Relaxed structures: Fddd TiGe2(010) on Fd-3m MgCu2(111)

1 cell of TiGe2(010) on 1 of MgCu2(111), with [10-1] along [10-1]; the film is strained by −2.2% and −2.8% in the plane and +1.4% along its normal. The learned potential PET-MAD placed the film on the substrate, for up to three pairs of terminations. DFT then relaxed up to 6 Å on each side of the interface, with the rest of the substrate held and the rest of the film rigid, and the same atoms of each slab alone.

The interface (12 Cu, 12 Ge, 6 Mg and 6 Ti atoms), relaxed in r2SCAN+rVV10:
36
Lattice="4.9071 0 0 -2.4536 4.2497 0 0 0 38.4" pbc="T T F"
Mg 2.45 4.249 7.31
Cu -0.001 2.834 7.727
Mg 2.452 1.415 8.241
Cu -0.002 1.418 9.719
Cu -1.229 3.538 9.718
Cu 1.224 3.542 9.72
Mg 2.453 1.416 11.236
Cu 2.453 4.249 11.709
Mg 0 2.833 12.192
Cu 1.232 0.716 13.708
Cu 3.685 0.71 13.687
Cu 2.453 2.836 13.72
Mg -0.055 2.868 15.158
Cu 2.499 1.373 15.725
Mg -0.012 0.063 16.175
Cu 1.126 2.295 17.412
Cu 2.196 0.003 17.895
Cu 3.598 2.023 17.892
Ge 2.246 4.058 18.938
Ti 0.973 1.932 19.871
Ge 3.431 1.924 20.425
Ge -0.248 4.056 21.088
Ti 2.203 4.06 21.85
Ge 0.983 1.93 22.613
Ge 3.433 1.939 23.342
Ti -0.246 4.062 24.001
Ge 2.206 4.06 24.759
Ge 0.979 1.934 25.493
Ti 3.433 1.933 26.219
Ge -0.251 4.059 26.956
Ge 2.203 4.057 27.634
Ti 0.977 1.934 28.313
Ge 3.433 1.93 29.226
Ge -0.248 4.056 29.868
Ti 2.206 4.055 30.4
Ge 0.979 1.927 31.168

The strained slab of Fddd TiGe2(010) alone (12 Ge and 6 Ti atoms), relaxed in r2SCAN+rVV10:
18
Lattice="4.9071 0 0 -2.4536 4.2497 0 0 0 25.6" pbc="T T F"
Ge 2.171 4.073 6.751
Ti 0.974 1.934 7.535
Ge 3.428 1.964 7.999
Ge -0.234 4.073 8.689
Ti 2.212 4.07 9.606
Ge 0.983 1.945 10.294
Ge 3.437 1.947 10.983
Ti -0.243 4.071 11.625
Ge 2.211 4.074 12.434
Ge 0.984 1.948 13.169
Ti 3.439 1.947 13.894
Ge -0.245 4.072 14.632
Ge 2.209 4.071 15.309
Ti 0.982 1.947 15.989
Ge 3.438 1.944 16.901
Ge -0.243 4.07 17.544
Ti 2.212 4.068 18.075
Ge 0.985 1.941 18.843

The interface (12 Cu, 12 Ge, 6 Mg and 6 Ti atoms), relaxed in r2SCAN+rVV10:
36
Lattice="4.9071 0 0 -2.4536 4.2497 0 0 0 38.4" pbc="T T F"
Cu 2.451 0.022 7.327
Cu 1.243 2.114 7.327
Cu 3.661 2.115 7.328
Mg 2.452 4.248 8.618
Cu -0.001 2.834 9.241
Mg 2.454 1.415 9.742
Cu 0.001 1.415 11.21
Cu -1.228 3.543 11.21
Cu 1.23 3.544 11.209
Mg 2.453 1.422 12.722
Cu 0.011 0 13.205
Mg 0.001 2.844 13.694
Cu 1.23 0.733 15.216
Cu 3.685 0.725 15.194
Cu 2.454 2.838 15.224
Mg 0.029 2.869 16.649
Cu 2.453 1.334 17.256
Mg 0.027 0.011 17.593
Ge -1.224 2.174 19.087
Ti 2.427 0.046 19.799
Ge 4.881 0.034 20.42
Ge 1.203 2.158 21.091
Ti 3.653 2.15 21.853
Ge 2.425 0.028 22.585
Ge 4.88 0.031 23.317
Ti 1.202 2.155 23.97
Ge 3.654 2.155 24.736
Ge 2.428 0.028 25.47
Ti 4.882 0.027 26.195
Ge 1.198 2.153 26.933
Ge 3.652 2.151 27.611
Ti 2.425 0.028 28.29
Ge 4.881 0.024 29.203
Ge 1.2 2.151 29.845
Ti 3.655 2.149 30.377
Ge 2.428 0.021 31.145

The interface (12 Cu, 12 Ge, 6 Mg and 6 Ti atoms), relaxed in r2SCAN+rVV10:
36
Lattice="4.9071 0 0 -2.4536 4.2497 0 0 0 38.4" pbc="T T F"
Cu 0 2.834 7.119
Mg 2.453 1.415 7.597
Cu -0.006 1.416 9.041
Cu -1.229 3.545 9.04
Cu 1.226 3.541 9.044
Mg 2.453 1.413 10.561
Cu 0 0.001 11.019
Mg 0.001 2.83 11.534
Cu 1.235 0.71 13.02
Cu 3.686 0.706 13.011
Cu 2.455 2.829 13.021
Mg 0.004 2.831 14.532
Cu 2.487 1.408 15.031
Mg -2.436 4.239 15.437
Cu -1.169 2.136 17.046
Cu 1.255 2.139 17.037
Cu 0.015 4.202 17.003
Mg 0.064 0.046 18.264
Ge 2.712 1.198 19.08
Ti -0.398 3.032 19.877
Ge 2.027 3.136 20.699
Ge 0.804 0.986 21.22
Ti 3.246 0.988 21.987
Ge -0.426 3.109 22.748
Ge 2.03 3.11 23.505
Ti 0.808 0.98 24.169
Ge 3.263 0.988 24.918
Ge -0.417 3.111 25.653
Ti 2.037 3.11 26.378
Ge 0.807 0.986 27.116
Ge 3.261 0.985 27.793
Ti -0.419 3.111 28.473
Ge 2.037 3.107 29.385
Ge 0.809 0.984 30.028
Ti 3.263 0.982 30.559
Ge -0.417 3.104 31.327
